Relaxed point defects in Zn2SiO4 (Pbca)

Each is one defect in a periodic cell, named by the atoms that it adds and removes. Nearby atoms may have rearranged, and its site needn't be the most stable one. Unless it was free, the lattice is the bulk crystal's, which may come from another functional.

One Si vacancy (O64Si15Zn32, charge -4), loosely relaxed in r2SCAN:
111
Lattice="-6.1082 0 -9.6774 -6.1082 0 9.6774 -6.1082 10.9045 0" pbc="T T T"
Si -11.397 9.531 -8.49
Zn -9.573 7.146 -8.044
O -11.214 8.166 -7.591
O -9.724 5.286 -7.462
O -11.624 10.748 -7.417
O -7.107 2.751 -6.954
Zn -8.799 1.785 -6.586
Si -6.842 4.076 -5.992
Zn -11.114 10.211 -5.627
Zn -9.943 4.906 -5.544
O -5.534 3.806 -5.076
O -7.569 7.631 -5.118
O -13.025 9.863 -5.052
O -8.095 4.439 -5.027
O -9.603 9.281 -4.941
O -5.156 1.056 -4.608
O -8.633 1.529 -4.626
O -12.738 6.968 -4.637
O -10.152 6.525 -4.548
Zn -7.001 0.683 -4.021
Zn -7.67 6.23 -3.822
Si -9.949 1.4 -3.658
Si -3.875 1.362 -3.656
Si -11.445 6.79 -3.652
Zn -11.856 3.737 -3.108
Zn -5.763 3.724 -3.018
Zn -9.574 9.102 -3.015
O -10.153 2.775 -2.776
O -6.11 5.525 -2.831
O -4.103 2.693 -2.707
O -11.26 8.129 -2.691
O -3.655 0.129 -2.605
O -9.715 0.183 -2.597
O -11.753 5.591 -2.572
O -6.7 0.084 -2.203
O -8.792 5.731 -2.181
O -7.182 2.599 -2.095
O -14.301 8.141 -2.077
Zn -8.724 3.819 -1.872
O -8.259 8.276 -1.894
Zn -6.553 9.269 -1.778
Zn -12.642 9.111 -1.749
Zn -5.328 6.596 -1.456
Si -14.523 6.751 -1.221
Si -6.972 1.284 -1.121
Si -8.453 6.874 -1.041
Zn -3.979 0.684 -0.775
Zn -11.265 6.13 -0.755
Zn -10.055 0.609 -0.732
O -13.216 6.442 -0.279
O -7.048 6.583 -0.265
O -2.134 1.103 -0.208
O -5.643 1.443 -0.187
O -11.736 1.451 -0.195
O -8.219 0.957 -0.135
O -9.701 6.932 -0.006
O -8.598 3.914 0.115
O -2.56 3.958 0.17
O -5.18 4.249 0.207
O -11.244 4.298 0.213
O -12.642 9.415 0.196
O -6.593 9.486 0.227
O -10.051 9.832 0.233
O -16.185 9.79 0.28
Zn -6.941 4.86 0.673
Zn -13.104 4.705 0.774
Zn -8.242 10.192 0.841
Zn -14.339 10.009 1.026
Si -9.897 3.982 1.1
Si -3.886 4.081 1.132
Si -11.347 9.53 1.171
Zn -11.837 1.714 1.785
Zn -5.728 1.754 1.766
O -10.082 2.569 1.948
O -4.026 2.713 2.062
O -11.209 8.205 2.129
O -9.638 5.116 2.207
O -11.547 10.776 2.22
O -14.269 8.292 2.335
Zn -9.614 7.063 2.456
O -12.683 5.281 2.603
O -6.693 5.29 2.592
O -8.056 8.295 2.74
O -8.515 10.824 2.659
O -7.086 2.685 2.802
O -14.732 10.605 2.824
Zn -8.736 1.587 3.043
Zn -12.647 7.172 3.001
Zn -6.456 7.166 3.082
Si -6.889 4.076 3.68
Si -8.236 9.601 3.719
Si -14.307 9.161 3.853
Zn -10.048 4.738 4.105
Zn -11.21 10.196 4.062
O -9.899 6.643 4.406
O -5.538 3.984 4.605
O -13.035 9.96 4.593
O -8.149 4.318 4.668
O -9.532 9.501 4.701
O -5.123 1.12 5.061
O -8.686 1.554 5.069
Zn -7.012 0.739 5.549
Zn -8.392 6.274 5.484
Zn -9.692 9.097 6.652
O -8.676 5.6 7.315
O -11.236 8.281 7.282
O -6.757 0.234 7.414
O -7.109 2.791 7.649
Zn -8.826 3.751 7.869
Si -6.947 1.404 8.525
O -9.748 6.803 9.382

One Si vacancy (O64Si15Zn32, charge -2), loosely relaxed in r2SCAN:
111
Lattice="-6.1082 0 -9.6774 -6.1082 0 9.6774 -6.1082 10.9045 0" pbc="T T T"
Si -11.422 9.573 -8.462
Zn -9.577 7.137 -7.8
O -11.212 8.234 -7.525
O -9.69 5.246 -7.351
O -11.61 10.812 -7.401
O -7.164 2.728 -6.893
Zn -8.83 1.703 -6.587
Si -6.896 4.08 -5.989
Zn -11.271 10.172 -5.605
Zn -9.964 4.966 -5.417
O -13.12 9.821 -5.056
O -5.593 3.821 -5.043
O -8.066 4.575 -4.964
O -9.606 9.422 -5.026
O -10.54 6.724 -4.892
O -5.188 1.035 -4.581
O -8.683 1.514 -4.632
O -13.076 6.982 -4.527
Zn -7.059 0.665 -4.026
Si -3.852 1.262 -3.68
Si -10.003 1.389 -3.676
Zn -6.899 5.889 -3.702
Si -11.65 6.852 -3.737
Zn -11.921 3.738 -3.097
Zn -9.598 9.043 -3.091
Zn -5.673 3.505 -2.99
O -10.202 2.777 -2.806
O -11.333 8.173 -2.786
O -4.003 2.563 -2.68
O -11.664 5.611 -2.667
O -3.635 0.036 -2.632
O -9.767 0.189 -2.596
O -5.588 5.275 -2.487
O -8.499 5.724 -2.4
O -6.743 0.096 -2.201
O -7.214 2.601 -2.15
O -14.334 8.192 -1.982
O -8.187 8.282 -2.05
Zn -8.75 3.836 -1.946
Zn -12.651 9.137 -1.762
Zn -6.521 9.295 -1.716
Zn -5.177 6.604 -1.199
Si -8.33 6.87 -1.231
Si -7.017 1.316 -1.146
Si -14.489 6.813 -1.106
Zn -11.284 6.149 -0.853
Zn -10.169 0.682 -0.769
Zn -4.031 0.727 -0.849
O -7.027 6.617 -0.292
O -8.307 1.05 -0.192
O -2.194 1.133 -0.223
O -5.705 1.444 -0.187
O -11.801 1.52 -0.155
O -13.133 6.493 -0.249
O -9.636 6.912 -0.245
O -15.744 6.877 -0.078
O -8.619 3.988 0.053
O -11.254 4.347 0.137
O -2.568 3.966 0.231
O -12.71 9.413 0.208
O -10.108 9.881 0.188
O -5.179 4.239 0.325
O -6.641 9.505 0.284
O -16.236 9.85 0.271
Zn -13.106 4.727 0.75
Zn -6.933 4.885 0.663
Zn -14.377 10.172 0.772
Zn -8.295 10.277 0.814
Si -9.917 4.07 1.03
Si -11.383 9.571 1.143
Si -3.874 4.067 1.226
Zn -11.862 1.773 1.815
Zn -5.748 1.782 1.776
Zn -9.461 7.159 1.764
O -10.121 2.716 1.982
O -11.131 8.197 2.001
O -4.035 2.671 2.105
O -9.68 5.263 2.11
O -11.627 10.761 2.242
O -12.702 5.252 2.582
O -6.727 5.349 2.588
O -14.63 10.703 2.622
O -8.623 10.722 2.672
O -7.128 2.751 2.789
O -14.205 8.103 2.823
O -8.127 8.171 2.779
Zn -8.766 1.702 3.006
Zn -12.47 7.156 2.97
Zn -6.422 7.168 3.201
Si -6.951 4.148 3.671
Si -14.401 9.487 3.697
Si -8.333 9.496 3.726
Zn -10.123 4.609 3.894
Zn -11.248 10.133 4.06
O -5.634 4.029 4.634
O -8.293 4.409 4.585
O -10.361 6.487 4.556
O -13.102 9.766 4.641
O -9.611 9.375 4.734
O -11.757 7.001 4.794
O -5.174 1.057 5.042
O -8.686 1.436 4.996
Zn -7.02 0.662 5.589
Zn -8.696 6.227 5.612
Zn -9.724 9.12 6.734
O -11.218 8.236 7.418
O -6.741 0.257 7.455
O -8.682 5.643 7.454
O -7.167 2.821 7.648
Zn -8.899 3.782 7.947
Si -6.994 1.45 8.538

One Si vacancy (O64Si15Zn32), loosely relaxed in r2SCAN:
111
Lattice="-6.1082 0 -9.6774 -6.1082 0 9.6774 -6.1082 10.9045 0" pbc="T T T"
Si -11.394 9.582 -8.496
Zn -9.511 7.183 -7.905
O -11.173 8.219 -7.592
O -9.801 5.312 -7.453
O -11.607 10.798 -7.416
O -7.165 2.701 -6.974
Zn -8.847 1.708 -6.651
Si -6.944 4.037 -6.045
Zn -10.058 4.782 -5.609
Zn -11.299 10.194 -5.601
O -5.639 3.822 -5.084
O -8.205 4.351 -5.069
O -9.637 9.413 -5.015
O -13.15 9.799 -5.035
O -8.692 1.494 -4.68
O -12.523 6.967 -4.737
O -5.212 1.055 -4.597
O -9.915 6.522 -4.563
Zn -7.077 0.657 -4.042
Zn -8.033 6.083 -4.002
Si -9.986 1.368 -3.696
Si -3.901 1.364 -3.688
Si -11.252 6.847 -3.712
Zn -5.818 3.641 -3.105
Zn -11.859 3.691 -3.063
Zn -9.475 9.206 -3.046
O -5.611 5.598 -2.883
O -10.181 2.739 -2.788
O -4.099 2.734 -2.789
O -11.68 5.623 -2.682
O -11.132 8.166 -2.741
O -9.712 0.167 -2.633
O -3.633 0.172 -2.604
O -6.694 0.141 -2.211
O -8.592 5.599 -2.212
O -7.161 2.708 -2.066
O -14.197 8.139 -2.119
O -8.144 8.196 -2.088
Zn -12.56 9.158 -1.805
Zn -6.517 9.32 -1.765
Zn -8.835 3.714 -1.739
Si -14.43 6.816 -1.175
Si -8.302 6.842 -1.179
Zn -5.172 6.759 -1.206
Si -6.964 1.352 -1.143
Zn -10.134 0.656 -0.814
Zn -4.007 0.71 -0.774
Zn -11.241 6.164 -0.829
O -13.101 6.485 -0.291
O -6.944 6.564 -0.329
O -8.276 1.086 -0.217
O -2.165 1.143 -0.194
O -11.757 1.525 -0.19
O -5.669 1.458 -0.159
O -15.695 6.905 -0.171
O -9.589 6.933 -0.176
O -5.118 4.304 0.102
O -8.628 4.018 0.221
O -2.547 3.973 0.21
O -11.225 4.397 0.194
O -12.687 9.401 0.183
O -10.089 9.844 0.225
O -6.62 9.486 0.255
O -16.196 9.861 0.256
Zn -6.878 4.809 0.613
Zn -13.097 4.737 0.735
Zn -14.334 10.208 0.76
Zn -8.258 10.269 0.821
Si -3.895 4.104 1.128
Si -9.944 4.137 1.168
Si -11.388 9.547 1.163
Zn -5.747 1.729 1.805
Zn -11.845 1.756 1.776
Zn -9.482 7.201 1.769
O -4.086 2.75 2.08
O -10.163 2.786 2.113
O -11.174 8.179 2.063
O -9.786 5.336 2.285
O -11.638 10.74 2.256
O -6.712 5.289 2.523
O -12.784 5.264 2.585
O -14.659 10.706 2.612
O -8.633 10.708 2.67
O -7.141 2.705 2.79
O -14.221 8.121 2.822
O -8.132 8.144 2.794
Zn -8.808 1.674 3.006
Zn -12.515 7.142 3.012
Zn -6.433 7.162 2.965
Si -6.934 4.102 3.613
Si -14.431 9.503 3.699
Si -8.35 9.486 3.727
Zn -10.087 4.486 4.013
Zn -11.277 10.158 4.094
O -5.662 4.026 4.637
O -8.24 4.457 4.578
O -13.144 9.81 4.65
O -9.655 9.294 4.694
O -5.186 1.075 5.049
O -8.718 1.513 4.997
O -12.488 6.878 5.006
Zn -7.054 0.712 5.58
O -11.278 6.251 5.612
Zn -7.744 5.914 5.8
Zn -9.631 9.1 6.694
O -6.771 0.271 7.439
O -8.662 5.615 7.404
O -11.158 8.332 7.417
O -7.162 2.837 7.654
Zn -8.928 3.737 7.961
Si -6.979 1.455 8.539

One Si vacancy (O64Si15Zn32, charge +2), loosely relaxed in r2SCAN:
111
Lattice="-6.1082 0 -9.6774 -6.1082 0 9.6774 -6.1082 10.9045 0" pbc="T T T"
Si -11.376 9.559 -8.512
Zn -9.463 7.194 -7.814
O -11.166 8.184 -7.621
O -9.773 5.312 -7.447
O -11.583 10.78 -7.434
O -7.138 2.746 -6.942
Zn -8.818 1.731 -6.637
Si -6.966 4.111 -6.05
Zn -10.094 4.748 -5.617
Zn -11.282 10.226 -5.609
O -5.651 4.02 -5.054
O -8.232 4.368 -5.068
O -13.126 9.774 -5.066
O -9.635 9.443 -5.003
O -8.666 1.48 -4.664
O -12.609 6.948 -4.719
O -5.231 1.132 -4.551
O -10.005 6.522 -4.61
Zn -8.158 6.136 -4.074
Zn -7.104 0.553 -4.023
Si -9.981 1.35 -3.703
Si -3.85 1.346 -3.69
Si -11.32 6.835 -3.718
Zn -5.898 3.193 -3.365
Zn -11.848 3.674 -3.059
Zn -9.498 9.181 -3.04
O -10.18 2.704 -2.778
O -4.07 2.741 -2.823
O -11.151 8.149 -2.751
O -11.696 5.6 -2.687
O -9.725 0.132 -2.637
O -3.601 0.161 -2.605
O -8.459 5.568 -2.253
O -6.686 0.106 -2.194
O -7.162 2.665 -2.076
O -14.195 8.149 -2.118
O -8.133 8.167 -2.085
Zn -8.825 3.702 -1.798
Zn -12.514 9.132 -1.755
Zn -6.603 9.324 -1.73
Si -14.446 6.826 -1.184
Si -8.297 6.802 -1.188
Si -6.955 1.319 -1.126
Zn -10.121 0.671 -0.807
Zn -3.99 0.703 -0.772
Zn -11.267 6.128 -0.841
Zn -5.153 6.315 -0.538
O -13.123 6.471 -0.316
O -8.262 1.054 -0.2
O -2.143 1.13 -0.198
O -11.741 1.528 -0.172
O -5.646 1.487 -0.17
O -7.01 6.511 -0.227
O -9.608 6.878 -0.224
O -15.674 7.003 -0.135
O -8.699 3.93 0.173
O -2.595 3.99 0.173
O -11.286 4.367 0.199
O -5.161 4.428 0.163
O -12.674 9.374 0.201
O -6.602 9.446 0.232
O -16.204 9.83 0.201
O -10.072 9.831 0.206
Zn -13.141 4.737 0.735
Zn -7.03 4.681 0.733
Zn -14.344 10.155 0.745
Zn -8.24 10.26 0.811
Si -9.993 4.115 1.142
Si -3.89 4.104 1.151
Si -11.36 9.534 1.158
Zn -9.46 7.178 1.729
Zn -11.867 1.744 1.788
Zn -5.731 1.693 1.81
O -4.088 2.75 2.068
O -11.128 8.174 2.06
O -10.186 2.809 2.18
O -9.759 5.319 2.235
O -11.615 10.726 2.248
O -12.819 5.318 2.568
O -6.69 5.274 2.56
O -14.655 10.675 2.592
O -7.141 2.711 2.731
O -8.11 8.162 2.722
O -8.594 10.739 2.652
O -14.202 8.113 2.877
Zn -8.776 1.636 2.96
Zn -12.482 7.174 2.976
Zn -6.438 7.161 2.983
Si -6.923 4.066 3.628
Si -14.418 9.513 3.72
Si -8.323 9.488 3.671
Zn -10.031 4.304 3.893
Zn -11.263 10.153 4.084
O -5.656 3.964 4.645
O -8.24 4.387 4.582
O -9.621 9.287 4.65
O -13.127 9.819 4.661
O -5.165 1.064 5.028
O -8.699 1.481 4.965
O -12.589 6.945 5.001
Zn -7.025 0.71 5.583
O -11.433 6.49 5.732
Zn -7.829 5.875 5.784
Zn -9.423 9.159 6.603
O -11.509 7.021 7.066
O -11.202 8.436 7.099
O -6.709 0.264 7.444
O -8.751 5.639 7.406
O -7.153 2.819 7.646
Zn -8.893 3.724 7.919
Si -6.954 1.449 8.545

One Si vacancy (O64Si15Zn32, charge +4), loosely relaxed in r2SCAN:
111
Lattice="-6.1082 0 -9.6774 -6.1082 0 9.6774 -6.1082 10.9045 0" pbc="T T T"
Si -11.379 9.55 -8.5
Zn -9.495 7.18 -7.772
O -11.186 8.17 -7.621
O -9.763 5.299 -7.448
O -11.588 10.768 -7.426
O -7.153 2.739 -6.938
Zn -8.839 1.723 -6.625
Si -6.973 4.102 -6.052
Zn -10.139 4.721 -5.636
Zn -11.269 10.198 -5.603
O -5.664 4.016 -5.051
O -8.24 4.433 -5.088
O -13.119 9.777 -5.061
O -9.617 9.423 -5.005
O -8.657 1.497 -4.653
O -10.081 6.533 -4.653
O -12.676 6.956 -4.693
O -5.21 1.117 -4.569
Zn -8.277 6.165 -4.11
Zn -7.076 0.577 -4.043
Si -3.835 1.339 -3.702
Si -9.978 1.382 -3.704
Si -11.373 6.845 -3.715
Zn -5.878 3.217 -3.338
Zn -15.443 9.258 -3.06
Zn -11.863 3.695 -3.047
Zn -9.525 9.189 -3.039
O -10.188 2.729 -2.786
O -4.057 2.732 -2.832
O -11.169 8.16 -2.756
O -11.696 5.611 -2.674
O -9.74 0.171 -2.616
O -3.585 0.16 -2.607
O -8.449 5.57 -2.286
O -6.694 0.101 -2.207
O -7.159 2.667 -2.078
O -8.11 8.146 -2.144
O -14.229 8.174 -2.071
Zn -8.824 3.707 -1.809
Zn -12.516 9.136 -1.75
Zn -6.694 9.357 -1.686
Si -14.446 6.831 -1.151
Si -8.301 6.795 -1.214
Si -6.941 1.319 -1.141
Zn -10.105 0.704 -0.773
Zn -3.971 0.724 -0.786
Zn -11.274 6.129 -0.833
Zn -5.165 6.331 -0.466
O -13.127 6.482 -0.268
O -9.609 6.902 -0.254
O -8.25 1.043 -0.207
O -2.123 1.109 -0.202
O -11.73 1.528 -0.159
O -5.639 1.484 -0.178
O -7.018 6.509 -0.249
O -15.681 7.015 -0.106
O -8.701 3.927 0.158
O -2.6 3.966 0.174
O -11.287 4.362 0.189
O -5.167 4.435 0.174
O -12.664 9.379 0.204
O -6.604 9.439 0.237
O -16.205 9.836 0.208
O -10.052 9.849 0.193
Zn -13.137 4.679 0.714
Zn -7.037 4.657 0.748
Zn -14.341 10.144 0.741
Zn -8.234 10.271 0.843
Si -9.992 4.104 1.13
Si -11.339 9.557 1.143
Si -3.892 4.091 1.154
Zn -9.427 7.165 1.706
Zn -11.866 1.735 1.81
Zn -5.735 1.697 1.805
O -11.092 8.192 2.039
O -4.095 2.745 2.079
O -10.185 2.802 2.175
O -9.764 5.317 2.211
O -11.593 10.733 2.243
O -12.802 5.299 2.558
O -6.696 5.271 2.57
O -14.628 10.65 2.589
O -7.154 2.707 2.718
Zn -12.521 7.153 2.688
O -8.112 8.171 2.718
O -8.61 10.735 2.673
O -14.2 8.074 2.908
Zn -8.775 1.617 2.955
Zn -6.458 7.155 3.009
Si -6.945 4.055 3.629
Si -14.397 9.496 3.727
Si -8.318 9.481 3.684
Zn -10.049 4.278 3.864
Zn -11.238 10.137 4.065
O -8.27 4.377 4.575
O -5.681 3.948 4.652
O -9.606 9.276 4.683
O -13.096 9.796 4.663
O -5.15 1.051 5.023
O -8.677 1.459 4.959
O -12.541 6.971 5.139
Zn -7.001 0.712 5.571
Zn -7.899 5.866 5.775
O -11.639 6.317 5.783
O -11.265 8.472 7.003
O -11.076 7.18 7.136
O -6.669 0.267 7.44
O -8.741 5.638 7.443
O -7.147 2.814 7.652
Zn -8.891 3.714 7.918
Si -6.937 1.453 8.549

One Si vacancy (O64Si15Zn32, charge -3, atomic moments summing to 0.9 μB), loosely relaxed in r2SCAN:
111
Lattice="-6.1082 0 -9.6774 -6.1082 0 9.6774 -6.1082 10.9045 0" pbc="T T T"
Si -11.393 9.532 -8.481
Zn -9.601 7.128 -8.056
O -11.215 8.166 -7.582
O -9.729 5.276 -7.463
O -11.603 10.747 -7.401
O -7.113 2.751 -6.946
Zn -8.803 1.777 -6.592
Si -6.849 4.078 -5.993
Zn -9.962 4.891 -5.55
Zn -11.163 10.193 -5.596
O -5.544 3.822 -5.066
O -7.529 7.656 -5.126
O -8.096 4.464 -5.025
O -9.603 9.301 -4.961
O -13.051 9.853 -5.029
O -5.171 1.057 -4.607
O -8.653 1.537 -4.626
O -12.713 6.95 -4.638
O -10.114 6.525 -4.546
Zn -7.019 0.696 -4.021
Zn -7.696 6.206 -3.856
Si -9.964 1.399 -3.654
Si -3.886 1.363 -3.663
Si -11.416 6.79 -3.653
Zn -11.871 3.74 -3.097
Zn -5.785 3.715 -3.014
Zn -9.57 9.121 -3.022
O -6.069 5.554 -2.883
O -10.173 2.768 -2.764
O -4.109 2.706 -2.728
O -11.247 8.139 -2.706
O -3.658 0.139 -2.604
O -9.719 0.184 -2.593
O -11.719 5.594 -2.57
O -6.707 0.098 -2.205
O -8.732 5.702 -2.195
O -7.182 2.622 -2.077
O -14.289 8.138 -2.08
O -8.246 8.255 -1.933
Zn -8.77 3.796 -1.836
Zn -12.632 9.123 -1.766
Zn -6.555 9.265 -1.761
Zn -5.316 6.612 -1.444
Si -14.512 6.75 -1.222
Si -6.971 1.292 -1.117
Si -8.43 6.864 -1.063
Zn -3.977 0.68 -0.77
Zn -10.063 0.613 -0.73
Zn -11.268 6.138 -0.745
O -13.211 6.439 -0.273
O -7.021 6.567 -0.292
O -2.136 1.101 -0.196
O -5.641 1.44 -0.184
O -11.738 1.453 -0.181
O -8.222 0.964 -0.134
O -9.679 6.915 -0.032
O -8.604 3.921 0.134
O -2.565 3.952 0.168
O -11.247 4.304 0.221
O -5.18 4.256 0.191
O -12.639 9.4 0.191
O -6.593 9.481 0.241
O -10.045 9.822 0.231
O -16.179 9.792 0.291
Zn -6.938 4.852 0.681
Zn -13.111 4.692 0.768
Zn -8.241 10.199 0.848
Zn -14.324 10.023 0.984
Si -9.907 3.991 1.112
Si -3.891 4.072 1.126
Si -11.342 9.523 1.163
Zn -11.842 1.71 1.797
Zn -5.73 1.744 1.769
O -10.094 2.586 1.972
O -4.034 2.708 2.06
O -11.204 8.191 2.119
O -9.648 5.133 2.217
O -11.551 10.76 2.221
Zn -9.609 7.062 2.445
O -14.299 8.277 2.355
O -12.69 5.283 2.601
O -6.697 5.288 2.595
O -8.525 10.809 2.671
O -7.087 2.683 2.798
O -8.07 8.273 2.766
O -14.635 10.622 2.8
Zn -12.661 7.17 2.935
Zn -8.745 1.604 3.039
Zn -6.452 7.161 3.083
Si -6.886 4.069 3.677
Si -8.255 9.589 3.733
Si -14.325 9.203 3.822
Zn -10.04 4.702 4.102
Zn -11.209 10.214 4.061
O -9.878 6.611 4.425
O -5.546 3.981 4.614
O -13.042 9.929 4.617
O -8.153 4.309 4.664
O -9.555 9.48 4.709
O -5.142 1.112 5.068
O -8.695 1.531 5.055
Zn -8.352 6.242 5.498
Zn -7.022 0.744 5.577
Zn -9.678 9.108 6.672
O -8.67 5.592 7.32
O -11.231 8.287 7.283
O -6.758 0.226 7.429
O -7.117 2.781 7.649
Zn -8.832 3.741 7.873
Si -6.949 1.401 8.537
O -9.742 6.801 9.375

One Si vacancy (O64Si15Zn32, charge -1, atomic moments summing to 0.8 μB), loosely relaxed in r2SCAN:
111
Lattice="-6.1082 0 -9.6774 -6.1082 0 9.6774 -6.1082 10.9045 0" pbc="T T T"
Si -11.432 9.562 -8.493
Zn -9.544 7.179 -7.94
O -11.215 8.203 -7.579
O -9.816 5.308 -7.468
O -11.657 10.784 -7.421
O -7.177 2.694 -6.932
Zn -8.859 1.704 -6.637
Si -7.002 4.045 -6.011
Zn -10.146 4.764 -5.636
Zn -11.322 10.185 -5.614
O -8.301 4.368 -5.09
O -9.652 9.408 -5.06
O -5.733 3.872 -5.011
O -13.166 9.801 -5.03
O -8.713 1.494 -4.664
O -10.076 6.554 -4.652
O -5.21 1.049 -4.615
O -12.707 6.872 -4.64
Zn -7.073 0.695 -4.064
Zn -8.177 6.173 -4.138
Si -3.908 1.316 -3.672
Si -10.009 1.364 -3.676
Si -11.372 6.807 -3.694
Zn -9.514 9.139 -3.097
Zn -11.909 3.741 -3.022
Zn -5.742 3.709 -3.04
O -10.208 2.73 -2.765
O -11.206 8.175 -2.789
O -4.101 2.624 -2.703
O -3.667 0.09 -2.621
O -9.739 0.152 -2.623
O -11.5 5.596 -2.605
O -8.479 5.597 -2.302
O -6.709 0.191 -2.229
O -7.137 2.765 -2.054
O -14.18 8.148 -2.086
O -8.156 8.197 -2.117
Zn -8.843 3.745 -1.769
Zn -12.565 9.209 -1.825
Zn -6.518 9.283 -1.767
Zn -5.057 6.674 -1.292
Si -8.232 6.821 -1.234
Si -6.977 1.392 -1.147
Si -14.284 6.819 -1.118
Zn -10.163 0.661 -0.805
Zn -4.034 0.715 -0.809
Zn -11.182 6.179 -0.784
O -6.857 6.53 -0.422
O -8.301 1.11 -0.243
O -2.194 1.118 -0.204
O -11.794 1.506 -0.177
O -5.688 1.461 -0.152
O -15.611 6.874 -0.189
O -9.489 6.896 -0.187
O -12.986 6.607 -0.145
O -5.114 4.29 0.102
O -2.531 3.959 0.215
O -8.637 4.052 0.218
O -11.232 4.393 0.206
O -12.701 9.466 0.166
O -10.107 9.841 0.21
O -6.652 9.457 0.254
O -16.228 9.854 0.269
Zn -6.869 4.826 0.628
Zn -13.097 4.763 0.737
Zn -14.362 10.233 0.759
Zn -8.282 10.26 0.812
Si -3.885 4.092 1.12
Si -9.952 4.135 1.182
Si -11.405 9.552 1.151
Zn -5.756 1.73 1.814
Zn -11.868 1.76 1.789
Zn -9.495 7.193 1.763
O -11.197 8.169 2.026
O -4.083 2.74 2.079
O -10.18 2.768 2.082
O -9.817 5.338 2.296
O -11.633 10.737 2.259
O -6.715 5.293 2.547
O -12.813 5.253 2.603
O -14.693 10.779 2.6
O -14.263 8.207 2.697
O -8.646 10.704 2.67
O -7.142 2.712 2.782
O -8.152 8.133 2.814
Zn -12.581 7.159 2.974
Zn -8.833 1.745 3.054
Zn -6.447 7.155 3.064
Si -6.97 4.103 3.642
Si -14.459 9.543 3.644
Si -8.367 9.486 3.731
Zn -10.201 4.716 4.117
Zn -11.294 10.132 4.097
O -8.291 4.398 4.556
O -13.172 9.821 4.604
O -5.696 3.996 4.663
O -9.664 9.298 4.705
O -12.75 7.106 4.907
O -8.724 1.478 5.022
O -5.194 1.055 5.053
Zn -7.055 0.704 5.594
O -10.341 6.027 5.665
Zn -8.255 6.055 5.699
Zn -9.634 9.074 6.715
O -10.854 5.381 6.874
O -6.78 0.235 7.448
O -11.167 8.302 7.407
O -8.235 5.551 7.536
O -7.184 2.787 7.631
Zn -8.931 3.779 7.92
Si -7.003 1.431 8.534

One Si vacancy (O64Si15Zn32, charge +1, atomic moments summing to 0.9 μB), loosely relaxed in r2SCAN:
111
Lattice="-6.1082 0 -9.6774 -6.1082 0 9.6774 -6.1082 10.9045 0" pbc="T T T"
Si -11.379 9.578 -8.502
Zn -9.496 7.194 -7.869
O -11.167 8.217 -7.594
O -9.763 5.315 -7.465
O -11.587 10.799 -7.428
O -7.132 2.724 -6.935
Zn -8.838 1.743 -6.661
Si -6.937 4.083 -6.035
Zn -10.07 4.757 -5.643
Zn -11.287 10.205 -5.605
O -5.62 3.971 -5.064
O -8.211 4.367 -5.065
O -9.625 9.429 -5.006
O -13.14 9.814 -5.037
O -8.698 1.491 -4.682
O -12.59 6.959 -4.733
O -5.202 1.095 -4.622
O -9.991 6.519 -4.61
Zn -7.064 0.677 -4.06
Zn -8.179 6.074 -3.988
Si -9.988 1.344 -3.696
Si -3.885 1.374 -3.705
Si -11.308 6.84 -3.723
Zn -5.802 3.638 -3.13
Zn -11.843 3.677 -3.068
Zn -9.485 9.206 -3.035
O -10.181 2.698 -2.762
O -4.075 2.765 -2.83
O -5.8 5.649 -2.812
O -11.145 8.159 -2.756
O -11.703 5.608 -2.692
O -9.732 0.126 -2.637
O -3.63 0.185 -2.615
O -6.682 0.158 -2.228
O -8.656 5.592 -2.188
O -7.144 2.728 -2.081
O -14.196 8.149 -2.116
O -8.131 8.174 -2.106
Zn -12.552 9.176 -1.82
Zn -8.838 3.694 -1.746
Zn -6.487 9.241 -1.743
Si -6.947 1.367 -1.159
Si -14.422 6.825 -1.175
Si -8.33 6.838 -1.168
Zn -5.149 6.553 -1.01
Zn -11.235 6.157 -0.854
Zn -10.119 0.677 -0.818
Zn -3.989 0.71 -0.779
O -13.09 6.477 -0.31
O -6.989 6.562 -0.292
O -8.256 1.083 -0.23
O -2.144 1.12 -0.194
O -11.743 1.523 -0.18
O -5.644 1.503 -0.188
O -9.616 6.959 -0.173
O -15.662 6.946 -0.141
O -5.098 4.465 0.064
O -8.627 3.98 0.213
O -2.539 3.979 0.174
O -11.226 4.382 0.185
O -12.675 9.398 0.17
O -6.603 9.469 0.243
O -16.198 9.848 0.219
O -10.074 9.849 0.216
Zn -6.912 4.789 0.645
Zn -13.092 4.736 0.725
Zn -14.332 10.193 0.736
Zn -8.244 10.258 0.837
Si -3.879 4.139 1.093
Si -11.375 9.552 1.148
Si -9.941 4.144 1.152
Zn -5.732 1.723 1.78
Zn -11.843 1.758 1.784
Zn -9.472 7.208 1.774
O -4.087 2.772 2.02
O -11.16 8.199 2.073
O -10.155 2.818 2.164
O -11.632 10.749 2.234
O -9.764 5.342 2.259
O -6.675 5.276 2.534
O -12.797 5.29 2.571
O -14.644 10.675 2.596
O -8.638 10.727 2.68
O -7.129 2.698 2.753
O -8.125 8.166 2.784
Zn -12.514 7.15 2.942
O -14.215 8.101 2.86
Zn -8.767 1.636 2.984
Zn -6.439 7.164 2.965
Si -6.903 4.075 3.609
Si -14.416 9.497 3.712
Si -8.345 9.498 3.732
Zn -10.013 4.275 3.897
Zn -11.26 10.182 4.064
O -5.636 3.981 4.631
O -8.218 4.404 4.567
O -9.654 9.285 4.703
O -13.119 9.796 4.653
O -8.698 1.497 4.981
O -12.604 6.856 5.028
O -5.189 1.065 5.05
Zn -7.047 0.688 5.609
Zn -7.81 5.89 5.776
O -11.481 6.489 5.832
Zn -9.609 9.09 6.699
O -8.709 5.634 7.403
O -11.115 8.164 7.445
O -6.724 0.202 7.46
O -7.147 2.773 7.615
Zn -8.871 3.721 7.927
Si -6.956 1.412 8.538
